Relaxed point defects in Y2CuGe3 (Fmmm)

Each is one defect in a periodic cell, named by the atoms that it adds and removes. Nearby atoms may have rearranged, and its site needn't be the most stable one. Unless it was free, the lattice is the bulk crystal's, which may come from another functional.

Zn in place of one Y atom (Cu10Ge30Y19Zn), relaxed in r2SCAN:
60
Lattice="-8.1526 4.1081 7.1097 -4.0763 -8.2162 -7.1097 8.1526 -24.6486 -14.2194" pbc="T T T"
Y 2.059 -26.718 -17.748
Cu 0.006 -28.785 -16.589
Ge -0.017 -26.804 -15.462
Ge 4.065 -26.624 -15.417
Y 6.164 -24.689 -14.202
Y -1.968 -24.641 -14.248
Y 1.989 -24.608 -14.202
Ge -4.268 -26.636 -13.046
Ge 4.093 -22.688 -12.986
Ge 0.008 -22.512 -12.981
Cu -3.826 -24.755 -11.795
Ge -0.027 -24.647 -11.759
Cu -0.011 -20.537 -11.829
Ge 4.097 -20.542 -11.776
Y 2.038 -18.486 -10.673
Y -2.038 -22.579 -10.637
Y 2.037 -22.596 -10.64
Y -2.059 -18.471 -10.638
Y -2.046 -14.372 -10.612
Cu -4.076 -20.54 -9.467
Ge -0.011 -20.545 -9.525
Ge -4.077 -16.418 -9.503
Cu -0.006 -16.404 -9.479
Ge 4.088 -16.428 -9.525
Ge 0.017 -18.385 -8.352
Ge -4.065 -18.566 -8.307
Ge -0.015 -14.457 -8.28
Ge -4.237 -14.296 -8.313
Ge 4.099 -14.277 -8.306
Y -6.047 -16.433 -7.062
Y -2.09 -16.409 -7.096
Y -1.97 -12.33 -7.078
Y 1.97 -12.318 -7.078
Ge -8.192 -14.462 -5.882
Ge -4.037 -14.295 -5.882
Ge -4.084 -10.352 -5.871
Ge 0.005 -14.524 -5.835
Ge -0.005 -10.125 -5.835
Ge -8.173 -12.322 -4.667
Cu -4.065 -12.328 -4.719
Ge 0 -12.324 -4.671
Cu -0.25 -8.109 -4.686
Zn -2.038 -6.162 -4.719
Ge -4.049 -8.217 -4.65
Y -6.113 -10.268 -3.53
Y -2.038 -10.285 -3.528
Y -6.106 -6.169 -3.503
Ge -8.153 -8.216 -2.404
Ge -4.076 -4.122 -2.394
Cu -4.171 -8.204 -2.344
Cu 0.094 -4.121 -2.344
Ge -3.916 -6.244 -1.203
Ge -8.138 -6.083 -1.17
Ge -0.023 -2.156 -1.196
Y -10.261 -4.116 -0.028
Y -6.062 -4.132 0.014
Y -2.106 -4.107 0.048
Ge -7.961 -2.12 1.173
Ge -4.093 -1.96 1.233
Cu -4.076 0 2.4

Zn in place of one Cu atom (Cu9Ge30Y20Zn), relaxed in r2SCAN:
60
Lattice="-8.1526 4.1081 7.1097 -4.0763 -8.2162 -7.1097 8.1526 -24.6486 -14.2194" pbc="T T T"
Cu 0 -28.764 -16.599
Ge 0 -26.803 -15.435
Ge 4.077 -26.602 -15.435
Y -1.981 -24.653 -14.219
Y 1.98 -24.654 -14.216
Y 6.171 -24.646 -14.225
Ge -4.078 -26.591 -13.009
Ge 4.072 -22.687 -13.004
Ge 0.001 -22.499 -12.985
Ge -0.003 -24.653 -11.792
Cu -4.076 -24.633 -11.846
Cu 0 -20.54 -11.823
Ge 4.076 -20.545 -11.792
Y -2.039 -22.591 -10.662
Y 2.039 -22.599 -10.662
Y -2.039 -18.482 -10.662
Y 2.039 -18.49 -10.662
Cu -4.077 -20.533 -9.49
Ge 0 -20.54 -9.525
Ge 4.077 -16.45 -9.548
Ge -4.075 -16.432 -9.537
Cu 0.001 -16.428 -9.49
Ge -4.078 -18.573 -8.323
Ge 0.001 -18.391 -8.327
Ge 0 -14.466 -8.327
Ge -4.077 -14.29 -8.327
Ge 4.077 -14.339 -8.297
Y -6.061 -16.435 -7.103
Y -2.097 -16.429 -7.113
Y -1.979 -12.328 -7.113
Y 1.984 -12.322 -7.103
Ge -8.153 -14.474 -5.876
Ge -0.002 -14.46 -5.899
Ge -4.074 -14.297 -5.899
Ge -4.075 -10.382 -5.899
Ge 0.004 -10.177 -5.894
Ge -8.15 -12.319 -4.682
Cu -4.077 -12.339 -4.736
Ge 0 -12.32 -4.683
Ge -4.076 -8.216 -4.737
Cu -0.008 -8.216 -4.73
Y -2.038 -14.378 -3.557
Y -6.115 -10.277 -3.558
Y -2.038 -10.277 -3.56
Y -6.115 -6.155 -3.56
Y -2.037 -6.155 -3.558
Ge -8.154 -8.216 -2.428
Zn -4.076 -8.216 -2.373
Ge -4.077 -4.09 -2.439
Cu -0.001 -4.112 -2.38
Ge -4.077 -6.201 -1.187
Ge -8.15 -6.075 -1.213
Ge -0.001 -2.15 -1.217
Y -10.247 -4.111 -0.006
Y -6.056 -4.103 0.003
Y -2.096 -4.103 0
Ge -8.152 -2.146 1.213
Ge -4.077 -1.962 1.213
Cu -4.069 0 2.379
Y -6.114 -2.054 3.553

Zn in place of one Ge atom (Cu10Ge29Y20Zn), relaxed in r2SCAN:
60
Lattice="-8.1526 4.1081 7.1097 -4.0763 -8.2162 -7.1097 8.1526 -24.6486 -14.2194" pbc="T T T"
Cu -0.063 -28.765 -16.592
Ge 4.091 -26.62 -15.452
Ge 0.028 -26.797 -15.438
Y -1.973 -24.648 -14.217
Y 1.983 -24.647 -14.218
Y 6.177 -24.646 -14.221
Ge -4.072 -26.608 -12.991
Ge 4.088 -22.678 -13.001
Ge 0.018 -22.484 -13.002
Cu -4.082 -24.634 -11.824
Ge -0.011 -24.638 -11.795
Cu -0.002 -20.507 -11.843
Ge 4.092 -20.534 -11.784
Y -6.096 -22.593 -10.66
Y -2.034 -22.592 -10.661
Y 2.052 -22.592 -10.661
Y -2.024 -18.492 -10.667
Y 2.035 -18.484 -10.666
Cu -4.074 -20.532 -9.48
Ge 0.004 -20.544 -9.537
Ge -4.029 -16.428 -9.54
Cu 0.018 -16.426 -9.472
Ge 4.068 -16.433 -9.526
Ge -4.083 -18.564 -8.326
Ge 0.003 -18.399 -8.319
Ge -0.014 -14.454 -8.324
Ge -4.168 -14.292 -8.323
Ge 4.073 -14.275 -8.335
Y -6.055 -16.44 -7.104
Y -2.091 -16.428 -7.104
Y -1.977 -12.323 -7.112
Y 1.991 -12.336 -7.108
Ge -8.146 -14.444 -5.951
Ge 0.026 -14.458 -5.892
Ge -4.053 -14.288 -5.887
Ge -4.095 -10.36 -5.9
Ge -0.02 -10.181 -5.891
Ge -8.152 -12.34 -4.667
Cu -4.058 -12.32 -4.722
Ge 0.004 -12.319 -4.675
Ge -4.067 -8.228 -4.678
Cu -0.004 -8.216 -4.731
Y -6.117 -10.266 -3.552
Y -6.096 -6.178 -3.567
Y -2.048 -6.174 -3.566
Y 2.029 -6.161 -3.551
Y -2.041 -10.267 -3.549
Ge -8.176 -8.215 -2.44
Cu -4.064 -8.198 -2.374
Ge -4.075 -4.141 -2.394
Cu 0.049 -4.115 -2.382
Zn -4.072 -6.216 -1.209
Ge -8.054 -6.082 -1.216
Ge 0.017 -2.148 -1.223
Y -10.245 -4.112 -0.004
Y -6.056 -4.089 0.02
Y -2.092 -4.086 0.018
Ge -8.157 -2.138 1.218
Ge -4.085 -1.978 1.212
Cu -4.063 -0.008 2.366
